Relaxed structures from a DFT study of the reaction SiH2Cl2(g) → SiH2Cl* + Cl* (dissociative adsorption; the two halves go to facing atoms of two dimer rows) at whichever two nearby dimer atoms give the lowest path (bare Ge and bare Ge) on clean Ge(001)-2×1, strained by +1.5% in its plane

They can include metastable forms and reference structures, such as a clean host or a free molecule. Learned potentials proposed many of the starting structures, and made any amorphous part.

A slab (Cl2Ge112H34Si), relaxed in r2SCAN+rVV10 with the first 64 atoms held:
149
Lattice="16.241 0 0 0 16.241 0 0 0 27.5" pbc="T T F"
H 2.03 0.848 6
H 6.09 0.848 6
H 10.151 0.848 6
H 14.211 0.848 6
H 2.03 3.212 6
H 6.09 3.212 6
H 10.151 3.212 6
H 14.211 3.212 6
H 2.03 4.908 6
H 6.09 4.908 6
H 10.151 4.908 6
H 14.211 4.908 6
H 2.03 7.272 6
H 6.09 7.272 6
H 10.151 7.272 6
H 14.211 7.272 6
H 2.03 8.969 6
H 6.09 8.969 6
H 10.151 8.969 6
H 14.211 8.969 6
H 2.03 11.333 6
H 6.09 11.333 6
H 10.151 11.333 6
H 14.211 11.333 6
H 2.03 13.029 6
H 6.09 13.029 6
H 10.151 13.029 6
H 14.211 13.029 6
H 2.03 15.393 6
H 6.09 15.393 6
H 10.151 15.393 6
H 14.211 15.393 6
Ge 2.03 2.03 6.987
Ge 6.09 2.03 6.987
Ge 10.151 2.03 6.987
Ge 14.211 2.03 6.987
Ge 2.03 6.09 6.987
Ge 6.09 6.09 6.987
Ge 10.151 6.09 6.987
Ge 14.211 6.09 6.987
Ge 2.03 10.151 6.987
Ge 6.09 10.151 6.987
Ge 10.151 10.151 6.987
Ge 14.211 10.151 6.987
Ge 2.03 14.211 6.987
Ge 6.09 14.211 6.987
Ge 10.151 14.211 6.987
Ge 14.211 14.211 6.987
Ge 0 2.03 8.387
Ge 4.06 2.03 8.387
Ge 8.12 2.03 8.387
Ge 12.181 2.03 8.387
Ge 0 6.09 8.387
Ge 4.06 6.09 8.387
Ge 8.12 6.09 8.387
Ge 12.181 6.09 8.387
Ge 0 10.151 8.387
Ge 4.06 10.151 8.387
Ge 8.12 10.151 8.387
Ge 12.181 10.151 8.387
Ge 0 14.211 8.387
Ge 4.06 14.211 8.387
Ge 8.12 14.211 8.387
Ge 12.181 14.211 8.387
Ge 4.129 0 9.779
Ge 8.11 0 9.784
Ge 12.246 0 9.778
Ge 16.229 0 9.785
Ge 4.076 4.061 9.787
Ge 8.058 4.061 9.78
Ge 12.19 4.058 9.781
Ge 16.173 4.059 9.775
Ge 4.127 8.12 9.779
Ge 8.109 8.121 9.784
Ge 12.241 8.12 9.777
Ge 16.222 8.122 9.78
Ge 4.076 12.179 9.786
Ge 8.058 12.18 9.78
Ge 12.192 12.183 9.78
Ge 16.174 12.182 9.776
Ge 2.071 0.004 11.08
Ge 10.189 0 11.082
Ge 1.99 4.061 11.076
Ge 10.116 4.059 11.083
Ge 2.062 8.124 11.07
Ge 10.186 8.118 11.083
Ge 1.991 12.183 11.077
Ge 10.118 12.18 11.081
Ge 6.123 0.001 11.28
Ge 14.239 -0.001 11.276
Ge 6.065 4.063 11.282
Ge 14.178 4.055 11.269
Ge 6.121 8.119 11.279
Ge 14.235 8.12 11.272
Ge 6.065 12.179 11.281
Ge 14.179 12.185 11.27
Ge 2.018 6.097 12.439
Ge 2.02 10.15 12.447
Ge 10.145 10.153 12.448
Ge 2.031 2.035 12.456
Ge 10.152 2.028 12.456
Ge 10.142 6.085 12.453
Ge 2.029 14.212 12.451
Ge 10.151 14.21 12.452
Ge 6.096 2.032 12.73
Ge 14.208 2.029 12.723
Ge 6.099 6.093 12.737
Ge 14.195 6.084 12.712
Ge 6.099 10.147 12.731
Ge 14.194 10.157 12.712
Ge 6.095 14.21 12.729
Ge 14.205 14.211 12.726
Ge 3.968 1.909 14.045
Ge 12.086 1.903 14.044
Ge 0.093 2.154 14.04
Ge 8.221 2.156 14.05
Ge 0.078 5.949 14.023
Ge 8.237 5.962 14.044
Ge 3.949 6.207 14.017
Ge 12.081 6.218 14.034
Ge 3.956 10.038 14.029
Ge 12.079 10.02 14.035
Ge 0.076 10.287 14.026
Ge 8.239 10.268 14.033
Ge 0.093 14.087 14.038
Ge 8.22 14.081 14.046
Ge 3.965 14.34 14.04
Ge 12.08 14.334 14.045
Ge 0.994 0 14.811
Ge 3.061 4.061 14.816
Ge 11.187 4.061 14.8
Ge 0.926 8.117 14.791
Ge 3.058 12.189 14.81
Ge 11.179 12.174 14.805
Ge 9.118 16.239 14.816
Ge 9.12 8.117 14.91
Ge 3.395 0.002 15.627
Ge 11.52 -0.001 15.63
Ge 0.654 4.06 15.628
Ge 8.797 4.061 15.634
Ge 3.324 8.118 15.562
Ge 11.571 8.118 15.647
Ge 0.655 12.18 15.624
Ge 8.784 12.169 15.626
H 6.109 8.241 15.66
Si 6.168 7.869 17.083
Cl 5.767 5.894 17.375
Cl 8.214 8.122 17.522
H 5.468 8.721 18.051

A slab (Cl2Ge112H34Si), relaxed in r2SCAN+rVV10 with the first 64 atoms held:
149
Lattice="16.241 0 0 0 16.241 0 0 0 27.5" pbc="T T F"
H 2.03 0.848 6
H 6.09 0.848 6
H 10.151 0.848 6
H 14.211 0.848 6
H 2.03 3.212 6
H 6.09 3.212 6
H 10.151 3.212 6
H 14.211 3.212 6
H 2.03 4.908 6
H 6.09 4.908 6
H 10.151 4.908 6
H 14.211 4.908 6
H 2.03 7.272 6
H 6.09 7.272 6
H 10.151 7.272 6
H 14.211 7.272 6
H 2.03 8.969 6
H 6.09 8.969 6
H 10.151 8.969 6
H 14.211 8.969 6
H 2.03 11.333 6
H 6.09 11.333 6
H 10.151 11.333 6
H 14.211 11.333 6
H 2.03 13.029 6
H 6.09 13.029 6
H 10.151 13.029 6
H 14.211 13.029 6
H 2.03 15.393 6
H 6.09 15.393 6
H 10.151 15.393 6
H 14.211 15.393 6
Ge 2.03 2.03 6.987
Ge 6.09 2.03 6.987
Ge 10.151 2.03 6.987
Ge 14.211 2.03 6.987
Ge 2.03 6.09 6.987
Ge 6.09 6.09 6.987
Ge 10.151 6.09 6.987
Ge 14.211 6.09 6.987
Ge 2.03 10.151 6.987
Ge 6.09 10.151 6.987
Ge 10.151 10.151 6.987
Ge 14.211 10.151 6.987
Ge 2.03 14.211 6.987
Ge 6.09 14.211 6.987
Ge 10.151 14.211 6.987
Ge 14.211 14.211 6.987
Ge 0 2.03 8.387
Ge 4.06 2.03 8.387
Ge 8.12 2.03 8.387
Ge 12.181 2.03 8.387
Ge 0 6.09 8.387
Ge 4.06 6.09 8.387
Ge 8.12 6.09 8.387
Ge 12.181 6.09 8.387
Ge 0 10.151 8.387
Ge 4.06 10.151 8.387
Ge 8.12 10.151 8.387
Ge 12.181 10.151 8.387
Ge 0 14.211 8.387
Ge 4.06 14.211 8.387
Ge 8.12 14.211 8.387
Ge 12.181 14.211 8.387
Ge 4.126 0 9.778
Ge 8.109 0 9.783
Ge 12.246 0 9.778
Ge 16.228 0 9.785
Ge 4.073 4.06 9.783
Ge 8.058 4.06 9.778
Ge 12.196 4.058 9.781
Ge 16.175 4.061 9.779
Ge 4.124 8.121 9.777
Ge 8.109 8.121 9.782
Ge 12.246 8.121 9.777
Ge 16.227 8.121 9.784
Ge 4.072 12.181 9.783
Ge 8.058 12.18 9.779
Ge 12.193 12.18 9.784
Ge 16.173 12.181 9.779
Ge 2.068 0 11.081
Ge 1.993 4.061 11.079
Ge 10.12 4.052 11.076
Ge 2.067 8.121 11.078
Ge 10.189 8.118 11.078
Ge 1.99 12.182 11.078
Ge 10.115 12.174 11.083
Ge 10.189 16.239 11.08
Ge 6.12 0.002 11.276
Ge 14.239 0.001 11.277
Ge 6.062 4.06 11.274
Ge 14.181 4.063 11.28
Ge 6.119 8.122 11.273
Ge 14.238 8.121 11.278
Ge 6.062 12.183 11.275
Ge 14.179 12.179 11.281
Ge 10.154 6.082 12.437
Ge 2.025 10.152 12.449
Ge 10.152 14.208 12.448
Ge 2.029 2.031 12.452
Ge 10.151 2.026 12.455
Ge 2.031 6.092 12.451
Ge 10.146 10.144 12.456
Ge 2.03 14.21 12.453
Ge 6.092 2.032 12.724
Ge 14.208 2.031 12.727
Ge 6.093 6.092 12.718
Ge 14.203 6.094 12.731
Ge 14.2 10.148 12.731
Ge 6.09 10.153 12.721
Ge 6.092 14.213 12.724
Ge 14.208 14.212 12.728
Ge 3.965 1.908 14.039
Ge 12.082 1.911 14.045
Ge 0.095 2.154 14.04
Ge 8.215 2.165 14.045
Ge 0.096 5.965 14.04
Ge 8.231 5.97 14.003
Ge 3.97 6.213 14.037
Ge 12.072 6.227 14.046
Ge 3.962 10.033 14.031
Ge 0.093 10.276 14.04
Ge 8.217 10.283 14.031
Ge 0.095 14.086 14.042
Ge 8.22 14.095 14.035
Ge 3.967 14.338 14.042
Ge 12.081 14.34 14.042
Ge 12.072 10.019 14.054
Ge 0.995 0 14.813
Ge 9.114 0.011 14.815
Ge 3.067 4.062 14.815
Ge 11.177 4.068 14.807
Ge 0.991 8.121 14.817
Ge 3.066 12.186 14.815
Ge 11.18 12.183 14.806
Ge 9.079 8.124 14.853
Ge 3.398 0.003 15.626
Ge 11.515 0.004 15.628
Ge 0.664 4.061 15.627
Ge 8.777 4.083 15.616
Ge 3.399 8.123 15.607
Ge 0.664 12.18 15.625
Ge 8.785 12.189 15.616
Ge 11.511 8.121 15.662
H 6.104 10.213 16.547
Cl 7.317 7.718 17.316
Si 6.324 9.465 17.799
H 5.09 9.09 18.503
Cl 7.499 10.564 19.045

A slab (Cl2Ge112H34Si), relaxed in r2SCAN+rVV10 with the first 64 atoms held:
149
Lattice="16.241 0 0 0 16.241 0 0 0 27.5" pbc="T T F"
H 2.03 0.848 6
H 6.09 0.848 6
H 10.151 0.848 6
H 14.211 0.848 6
H 2.03 3.212 6
H 6.09 3.212 6
H 10.151 3.212 6
H 14.211 3.212 6
H 2.03 4.908 6
H 6.09 4.908 6
H 10.151 4.908 6
H 14.211 4.908 6
H 2.03 7.272 6
H 6.09 7.272 6
H 10.151 7.272 6
H 14.211 7.272 6
H 2.03 8.969 6
H 6.09 8.969 6
H 10.151 8.969 6
H 14.211 8.969 6
H 2.03 11.333 6
H 6.09 11.333 6
H 10.151 11.333 6
H 14.211 11.333 6
H 2.03 13.029 6
H 6.09 13.029 6
H 10.151 13.029 6
H 14.211 13.029 6
H 2.03 15.393 6
H 6.09 15.393 6
H 10.151 15.393 6
H 14.211 15.393 6
Ge 2.03 2.03 6.987
Ge 6.09 2.03 6.987
Ge 10.151 2.03 6.987
Ge 14.211 2.03 6.987
Ge 2.03 6.09 6.987
Ge 6.09 6.09 6.987
Ge 10.151 6.09 6.987
Ge 14.211 6.09 6.987
Ge 2.03 10.151 6.987
Ge 6.09 10.151 6.987
Ge 10.151 10.151 6.987
Ge 14.211 10.151 6.987
Ge 2.03 14.211 6.987
Ge 6.09 14.211 6.987
Ge 10.151 14.211 6.987
Ge 14.211 14.211 6.987
Ge 0 2.03 8.387
Ge 4.06 2.03 8.387
Ge 8.12 2.03 8.387
Ge 12.181 2.03 8.387
Ge 0 6.09 8.387
Ge 4.06 6.09 8.387
Ge 8.12 6.09 8.387
Ge 12.181 6.09 8.387
Ge 0 10.151 8.387
Ge 4.06 10.151 8.387
Ge 8.12 10.151 8.387
Ge 12.181 10.151 8.387
Ge 0 14.211 8.387
Ge 4.06 14.211 8.387
Ge 8.12 14.211 8.387
Ge 12.181 14.211 8.387
Ge 4.125 0 9.778
Ge 8.108 0 9.784
Ge 12.244 0 9.779
Ge 16.227 0 9.784
Ge 4.073 4.06 9.784
Ge 8.056 4.061 9.779
Ge 12.193 4.059 9.783
Ge 16.175 4.06 9.778
Ge 4.125 8.12 9.778
Ge 8.109 8.121 9.783
Ge 12.244 8.12 9.778
Ge 16.228 8.121 9.785
Ge 4.073 12.181 9.783
Ge 8.058 12.181 9.779
Ge 12.198 12.183 9.78
Ge 16.176 12.181 9.779
Ge 2.067 0.001 11.079
Ge 10.187 0.002 11.083
Ge 1.992 4.06 11.08
Ge 10.115 4.061 11.081
Ge 2.068 8.121 11.08
Ge 10.188 8.122 11.081
Ge 1.993 12.179 11.081
Ge 10.122 12.185 11.074
Ge 6.119 0.002 11.276
Ge 14.238 -0.001 11.279
Ge 6.061 4.061 11.278
Ge 14.181 4.059 11.275
Ge 6.12 8.12 11.275
Ge 14.238 8.12 11.276
Ge 6.061 12.181 11.275
Ge 14.182 12.179 11.277
Ge 10.141 6.09 12.449
Ge 10.152 10.161 12.441
Ge 2.029 14.211 12.449
Ge 2.029 2.03 12.452
Ge 10.149 2.031 12.457
Ge 2.029 6.091 12.452
Ge 2.031 10.15 12.455
Ge 10.149 14.21 12.451
Ge 6.09 2.031 12.726
Ge 14.208 2.029 12.726
Ge 6.091 6.091 12.728
Ge 14.208 6.088 12.723
Ge 14.206 10.149 12.726
Ge 6.09 10.151 12.721
Ge 6.086 14.212 12.723
Ge 14.208 14.208 12.728
Ge 3.963 1.907 14.04
Ge 12.083 1.903 14.046
Ge 0.094 2.152 14.041
Ge 8.214 2.159 14.046
Ge 0.094 5.965 14.04
Ge 8.223 5.964 14.034
Ge 3.963 6.216 14.041
Ge 12.078 6.208 14.031
Ge 3.966 10.027 14.043
Ge 12.078 10.017 14.043
Ge 0.094 10.272 14.041
Ge 8.231 10.277 14.006
Ge 0.096 14.084 14.039
Ge 8.212 14.09 14.036
Ge 3.96 14.336 14.039
Ge 12.078 14.327 14.043
Ge 9.113 0.003 14.815
Ge 3.064 4.061 14.812
Ge 11.18 4.058 14.809
Ge 0.993 8.118 14.815
Ge 3.065 12.181 14.811
Ge 11.182 12.171 14.813
Ge 0.994 16.239 14.811
Ge 9.087 8.124 14.866
Ge 3.395 0.001 15.625
Ge 0.663 4.059 15.625
Ge 8.784 4.067 15.629
Ge 3.396 8.121 15.629
Ge 11.534 8.103 15.633
Ge 0.664 12.179 15.623
Ge 8.77 12.175 15.603
Ge 11.515 16.236 15.627
Cl 7.912 8.327 17.432
H 10.187 10.1 17.46
Si 9.225 9.582 18.446
H 8.399 10.607 19.102
Cl 10.207 8.487 19.848

A slab (Cl2Ge112H36Si), relaxed in r2SCAN+rVV10 with the first 64 atoms held:
151
Lattice="16.241 0 0 0 16.241 0 0 0 27.5" pbc="T T F"
H 2.03 0.848 6
H 6.09 0.848 6
H 10.151 0.848 6
H 14.211 0.848 6
H 2.03 3.212 6
H 6.09 3.212 6
H 10.151 3.212 6
H 14.211 3.212 6
H 2.03 4.908 6
H 6.09 4.908 6
H 10.151 4.908 6
H 14.211 4.908 6
H 2.03 7.272 6
H 6.09 7.272 6
H 10.151 7.272 6
H 14.211 7.272 6
H 2.03 8.969 6
H 6.09 8.969 6
H 10.151 8.969 6
H 14.211 8.969 6
H 2.03 11.333 6
H 6.09 11.333 6
H 10.151 11.333 6
H 14.211 11.333 6
H 2.03 13.029 6
H 6.09 13.029 6
H 10.151 13.029 6
H 14.211 13.029 6
H 2.03 15.393 6
H 6.09 15.393 6
H 10.151 15.393 6
H 14.211 15.393 6
Ge 2.03 2.03 6.987
Ge 6.09 2.03 6.987
Ge 10.151 2.03 6.987
Ge 14.211 2.03 6.987
Ge 2.03 6.09 6.987
Ge 6.09 6.09 6.987
Ge 10.151 6.09 6.987
Ge 14.211 6.09 6.987
Ge 2.03 10.151 6.987
Ge 6.09 10.151 6.987
Ge 10.151 10.151 6.987
Ge 14.211 10.151 6.987
Ge 2.03 14.211 6.987
Ge 6.09 14.211 6.987
Ge 10.151 14.211 6.987
Ge 14.211 14.211 6.987
Ge 0 2.03 8.387
Ge 4.06 2.03 8.387
Ge 8.12 2.03 8.387
Ge 12.181 2.03 8.387
Ge 0 6.09 8.387
Ge 4.06 6.09 8.387
Ge 8.12 6.09 8.387
Ge 12.181 6.09 8.387
Ge 0 10.151 8.387
Ge 4.06 10.151 8.387
Ge 8.12 10.151 8.387
Ge 12.181 10.151 8.387
Ge 0 14.211 8.387
Ge 4.06 14.211 8.387
Ge 8.12 14.211 8.387
Ge 12.181 14.211 8.387
Ge 4.125 0.001 9.781
Ge 8.109 0.001 9.79
Ge 12.245 0 9.78
Ge 16.232 0.002 9.79
Ge 4.077 4.056 9.778
Ge 8.063 4.058 9.778
Ge 12.197 4.057 9.78
Ge 16.182 4.056 9.774
Ge 4.109 8.121 9.78
Ge 8.102 8.122 9.781
Ge 12.231 8.12 9.781
Ge 16.219 8.122 9.779
Ge 4.079 12.184 9.779
Ge 8.064 12.182 9.78
Ge 12.2 12.183 9.78
Ge 16.187 12.184 9.777
Ge 2.073 0.007 11.095
Ge 10.191 0 11.09
Ge 2.001 4.055 11.071
Ge 10.123 4.06 11.08
Ge 2.049 8.124 11.082
Ge 10.172 8.121 11.086
Ge 2.007 12.182 11.079
Ge 10.126 12.18 11.079
Ge 6.116 0.002 11.285
Ge 14.236 0 11.28
Ge 6.066 4.055 11.269
Ge 14.186 4.055 11.268
Ge 6.109 8.122 11.271
Ge 14.226 8.12 11.272
Ge 6.065 12.185 11.273
Ge 14.189 12.185 11.269
Ge 1.976 6.078 12.413
Ge 10.111 6.082 12.438
Ge 1.992 10.161 12.436
Ge 10.116 10.159 12.438
Ge 2.027 2.042 12.47
Ge 10.144 2.034 12.462
Ge 2.025 14.209 12.456
Ge 10.146 14.206 12.459
Ge 6.084 2.035 12.736
Ge 14.208 2.031 12.726
Ge 6.114 6.084 12.712
Ge 14.239 6.081 12.713
Ge 6.115 10.155 12.72
Ge 14.242 10.159 12.714
Ge 6.089 14.209 12.733
Ge 14.208 14.209 12.729
Ge 3.94 6.114 13.936
Ge 0.123 5.988 14.027
Ge 8.237 5.97 14.04
Ge 12.084 6.105 13.975
Ge 3.955 10.131 13.988
Ge 12.086 10.134 13.977
Ge 0.127 10.238 14.033
Ge 8.241 10.274 14.04
Ge 0.092 14.087 14.046
Ge 12.082 14.349 14.05
Ge 3.959 14.351 14.05
Ge 3.961 1.909 14.067
Ge 12.083 1.895 14.053
Ge 0.084 2.165 14.052
Ge 8.209 2.16 14.055
Ge 8.214 14.083 14.054
Ge 0.988 0.008 14.809
Ge 9.11 0.003 14.819
Ge 11.126 4.012 14.84
Ge 3.002 12.233 14.839
Ge 11.128 12.228 14.84
Ge 3.011 4.037 14.867
Ge 8.847 8.122 15.125
Ge 0.695 8.11 15.159
Ge 3.201 8.107 15.197
Ge 11.356 8.12 15.204
Ge 3.386 0.003 15.635
Ge 11.513 0.001 15.638
Ge 0.599 4.081 15.641
Ge 0.611 12.165 15.619
Ge 8.737 4.067 15.651
Ge 8.738 12.175 15.652
H 0.275 8.107 16.644
H 11.859 8.12 16.656
Cl 8.26 8.126 17.247
Si 3.917 7.808 17.44
H 5.369 7.999 17.643
Cl 3.472 5.834 17.91
H 3.141 8.66 18.372

A slab (Cl2Ge112H34Si), relaxed in r2SCAN+rVV10 with the first 64 atoms held:
149
Lattice="16.241 0 0 0 16.241 0 0 0 27.5" pbc="T T F"
H 2.03 0.848 6
H 6.09 0.848 6
H 10.151 0.848 6
H 14.211 0.848 6
H 2.03 3.212 6
H 6.09 3.212 6
H 10.151 3.212 6
H 14.211 3.212 6
H 2.03 4.908 6
H 6.09 4.908 6
H 10.151 4.908 6
H 14.211 4.908 6
H 2.03 7.272 6
H 6.09 7.272 6
H 10.151 7.272 6
H 14.211 7.272 6
H 2.03 8.969 6
H 6.09 8.969 6
H 10.151 8.969 6
H 14.211 8.969 6
H 2.03 11.333 6
H 6.09 11.333 6
H 10.151 11.333 6
H 14.211 11.333 6
H 2.03 13.029 6
H 6.09 13.029 6
H 10.151 13.029 6
H 14.211 13.029 6
H 2.03 15.393 6
H 6.09 15.393 6
H 10.151 15.393 6
H 14.211 15.393 6
Ge 2.03 2.03 6.987
Ge 6.09 2.03 6.987
Ge 10.151 2.03 6.987
Ge 14.211 2.03 6.987
Ge 2.03 6.09 6.987
Ge 6.09 6.09 6.987
Ge 10.151 6.09 6.987
Ge 14.211 6.09 6.987
Ge 2.03 10.151 6.987
Ge 6.09 10.151 6.987
Ge 10.151 10.151 6.987
Ge 14.211 10.151 6.987
Ge 2.03 14.211 6.987
Ge 6.09 14.211 6.987
Ge 10.151 14.211 6.987
Ge 14.211 14.211 6.987
Ge 0 2.03 8.387
Ge 4.06 2.03 8.387
Ge 8.12 2.03 8.387
Ge 12.181 2.03 8.387
Ge 0 6.09 8.387
Ge 4.06 6.09 8.387
Ge 8.12 6.09 8.387
Ge 12.181 6.09 8.387
Ge 0 10.151 8.387
Ge 4.06 10.151 8.387
Ge 8.12 10.151 8.387
Ge 12.181 10.151 8.387
Ge 0 14.211 8.387
Ge 4.06 14.211 8.387
Ge 8.12 14.211 8.387
Ge 12.181 14.211 8.387
Ge 4.132 0.001 9.783
Ge 8.113 0.001 9.782
Ge 12.24 -0.001 9.775
Ge 16.225 0.001 9.793
Ge 4.084 4.062 9.787
Ge 8.073 4.058 9.776
Ge 12.184 4.056 9.778
Ge 16.165 4.059 9.777
Ge 4.133 8.12 9.777
Ge 8.122 8.121 9.783
Ge 12.228 8.121 9.779
Ge 16.206 8.122 9.78
Ge 4.087 12.178 9.787
Ge 8.074 12.182 9.778
Ge 12.186 12.184 9.778
Ge 16.169 12.18 9.78
Ge 2.075 0.005 11.088
Ge 10.187 0.001 11.083
Ge 1.988 4.049 11.067
Ge 10.123 4.068 11.094
Ge 2.056 8.123 11.052
Ge 10.185 8.12 11.105
Ge 1.994 12.189 11.072
Ge 10.125 12.172 11.094
Ge 6.125 0.002 11.279
Ge 14.23 -0.001 11.278
Ge 6.081 4.056 11.271
Ge 14.168 4.055 11.27
Ge 6.128 8.121 11.272
Ge 14.221 8.12 11.276
Ge 6.08 12.183 11.274
Ge 14.17 12.185 11.271
Ge 2.02 6.097 12.414
Ge 2.031 10.142 12.432
Ge 10.154 14.214 12.448
Ge 2.028 2.041 12.473
Ge 10.153 2.027 12.452
Ge 10.124 6.084 12.464
Ge 10.127 10.156 12.465
Ge 2.025 14.207 12.46
Ge 6.113 2.032 12.73
Ge 14.182 2.028 12.724
Ge 6.173 6.085 12.712
Ge 14.15 6.083 12.717
Ge 6.173 10.153 12.719
Ge 14.152 10.157 12.717
Ge 6.117 14.211 12.727
Ge 14.182 14.211 12.727
Ge 3.999 6.094 13.931
Ge 3.984 1.904 14.05
Ge 0.069 2.147 14.035
Ge 0.059 5.92 13.989
Ge 4.011 10.155 13.971
Ge 0.063 10.307 13.992
Ge 0.076 14.098 14.033
Ge 3.983 14.359 14.035
Ge 12.066 1.91 14.056
Ge 8.231 2.165 14.054
Ge 8.267 6.015 14.069
Ge 12.047 6.238 14.064
Ge 12.049 10.001 14.067
Ge 8.27 10.224 14.069
Ge 8.234 14.077 14.052
Ge 12.064 14.331 14.056
Ge 0.986 0.005 14.809
Ge 9.118 0.001 14.815
Ge 11.158 4.073 14.802
Ge 0.788 8.111 14.786
Ge 3.04 12.245 14.837
Ge 11.158 12.167 14.802
Ge 3.048 4.026 14.864
Ge 3.274 8.113 15.156
Ge 8.986 8.119 15.188
Ge 3.389 0.005 15.625
Ge 11.517 0.001 15.639
Ge 0.618 4.055 15.631
Ge 8.773 4.078 15.628
Ge 0.629 12.184 15.618
Ge 8.774 12.163 15.627
Ge 11.529 8.119 15.705
Cl 8.032 8.122 17.191
Si 3.742 7.841 17.47
H 5.173 8.03 17.784
Cl 3.229 5.884 17.924
H 2.889 8.721 18.304

A slab (Cl2Ge112H34Si), relaxed in r2SCAN+rVV10 with the first 64 atoms held:
149
Lattice="16.241 0 0 0 16.241 0 0 0 27.5" pbc="T T F"
H 2.03 0.848 6
H 6.09 0.848 6
H 10.151 0.848 6
H 14.211 0.848 6
H 2.03 3.212 6
H 6.09 3.212 6
H 10.151 3.212 6
H 14.211 3.212 6
H 2.03 4.908 6
H 6.09 4.908 6
H 10.151 4.908 6
H 14.211 4.908 6
H 2.03 7.272 6
H 6.09 7.272 6
H 10.151 7.272 6
H 14.211 7.272 6
H 2.03 8.969 6
H 6.09 8.969 6
H 10.151 8.969 6
H 14.211 8.969 6
H 2.03 11.333 6
H 6.09 11.333 6
H 10.151 11.333 6
H 14.211 11.333 6
H 2.03 13.029 6
H 6.09 13.029 6
H 10.151 13.029 6
H 14.211 13.029 6
H 2.03 15.393 6
H 6.09 15.393 6
H 10.151 15.393 6
H 14.211 15.393 6
Ge 2.03 2.03 6.987
Ge 6.09 2.03 6.987
Ge 10.151 2.03 6.987
Ge 14.211 2.03 6.987
Ge 2.03 6.09 6.987
Ge 6.09 6.09 6.987
Ge 10.151 6.09 6.987
Ge 14.211 6.09 6.987
Ge 2.03 10.151 6.987
Ge 6.09 10.151 6.987
Ge 10.151 10.151 6.987
Ge 14.211 10.151 6.987
Ge 2.03 14.211 6.987
Ge 6.09 14.211 6.987
Ge 10.151 14.211 6.987
Ge 14.211 14.211 6.987
Ge 0 2.03 8.387
Ge 4.06 2.03 8.387
Ge 8.12 2.03 8.387
Ge 12.181 2.03 8.387
Ge 0 6.09 8.387
Ge 4.06 6.09 8.387
Ge 8.12 6.09 8.387
Ge 12.181 6.09 8.387
Ge 0 10.151 8.387
Ge 4.06 10.151 8.387
Ge 8.12 10.151 8.387
Ge 12.181 10.151 8.387
Ge 0 14.211 8.387
Ge 4.06 14.211 8.387
Ge 8.12 14.211 8.387
Ge 12.181 14.211 8.387
Ge 4.124 0.001 9.78
Ge 8.107 0.001 9.789
Ge 12.245 0 9.778
Ge 16.233 0.002 9.788
Ge 4.075 4.056 9.778
Ge 8.064 4.058 9.777
Ge 12.195 4.057 9.78
Ge 16.186 4.056 9.776
Ge 4.106 8.12 9.783
Ge 8.099 8.122 9.782
Ge 12.231 8.121 9.781
Ge 16.221 8.123 9.78
Ge 4.077 12.184 9.779
Ge 8.063 12.181 9.779
Ge 12.198 12.183 9.78
Ge 16.191 12.183 9.78
Ge 2.072 0.007 11.092
Ge 10.19 0 11.085
Ge 2.002 4.056 11.08
Ge 10.123 4.062 11.084
Ge 2.046 8.125 11.09
Ge 10.172 8.121 11.087
Ge 2.008 12.181 11.089
Ge 10.125 12.179 11.083
Ge 6.114 0.002 11.283
Ge 14.237 0 11.275
Ge 6.064 4.052 11.265
Ge 14.187 4.051 11.263
Ge 6.105 8.122 11.274
Ge 14.229 8.121 11.27
Ge 6.062 12.187 11.27
Ge 14.19 12.189 11.265
Ge 1.981 6.086 12.428
Ge 10.1 6.091 12.449
Ge 10.104 10.151 12.448
Ge 2.029 2.039 12.468
Ge 10.145 2.031 12.458
Ge 2 10.153 12.454
Ge 2.028 14.213 12.455
Ge 10.145 14.21 12.455
Ge 6.082 2.033 12.734
Ge 14.209 2.029 12.723
Ge 6.108 6.078 12.707
Ge 14.239 6.079 12.705
Ge 6.108 10.16 12.719
Ge 14.241 10.161 12.707
Ge 6.086 14.211 12.731
Ge 14.209 14.212 12.725
Ge 3.946 6.107 13.947
Ge 12.084 1.891 14.045
Ge 0.085 2.161 14.046
Ge 8.209 2.158 14.048
Ge 0.108 5.981 14.03
Ge 8.22 5.966 14.043
Ge 12.095 6.113 13.979
Ge 3.963 10.133 14.006
Ge 12.097 10.126 13.982
Ge 0.113 10.246 14.036
Ge 8.226 10.275 14.042
Ge 0.092 14.094 14.04
Ge 8.213 14.084 14.046
Ge 12.082 14.35 14.044
Ge 3.96 1.904 14.067
Ge 3.959 14.355 14.051
Ge 0.99 0.009 14.81
Ge 9.11 0.001 14.814
Ge 11.134 4.014 14.822
Ge 3.005 12.236 14.834
Ge 11.136 12.225 14.823
Ge 3.011 4.031 14.858
Ge 8.825 8.121 15.121
Ge 0.679 8.111 15.159
Ge 3.188 8.103 15.2
Ge 11.361 8.119 15.236
Ge 3.386 0.003 15.641
Ge 11.512 0 15.632
Ge 0.601 4.071 15.635
Ge 8.744 4.064 15.642
Ge 0.614 12.175 15.613
Ge 8.746 12.177 15.641
Cl 8.213 8.127 17.234
Si 3.905 7.792 17.444
H 5.356 7.989 17.645
Cl 3.473 5.812 17.902
H 3.13 8.632 18.387
